Relaxed crystal structures

Ti4FeNi3Pb3Bi (R3m), relaxed in r2SCAN:
{"group": "R3m", "cell": {"a": 8.538, "c": 10.45}, "sites": [["Fe", "3a", 0, 0, 0], ["Ni", "9b", 0.1678, 0.8322, 0.3349], ["Ti", "3a", 0, 0, 0.2515], ["Ti", "9b", 0.1664, 0.8336, 0.5839], ["Bi", "3a", 0, 0, 0.7514], ["Pb", "9b", 0.8331, 0.1669, 0.4175]]}

Ti4MnNi3Pb2Sb2 (Cmm2), relaxed in PBEsol:
{"group": "Cmm2", "cell": {"a": 8.383, "b": 8.376, "c": 5.94}, "sites": [["Mn", "2a", 0, 0, -0.008], ["Ni", "2b", 0, 0.5, -0.0099], ["Ni", "4c", 0.25, 0.25, 0.5136], ["Ti", "4d", 0.248, 0, 0.248], ["Ti", "4e", 0, 0.2472, 0.7538], ["Sb", "4d", 0.2489, 0, 0.753], ["Pb", "4e", 0, 0.2499, 0.252]]}

Ti2FeNiPbSb (R3m), relaxed in PBEsol:
{"group": "R3m", "cell": {"a": 4.177, "c": 20.587}, "sites": [["Fe", "3a", 0, 0, 0], ["Ti", "3a", 0, 0, 0.1163], ["Sb", "3a", 0, 0, 0.3702], ["Ni", "3a", 0, 0, 0.4918], ["Ti", "3a", 0, 0, 0.6275], ["Pb", "3a", 0, 0, 0.874]]}
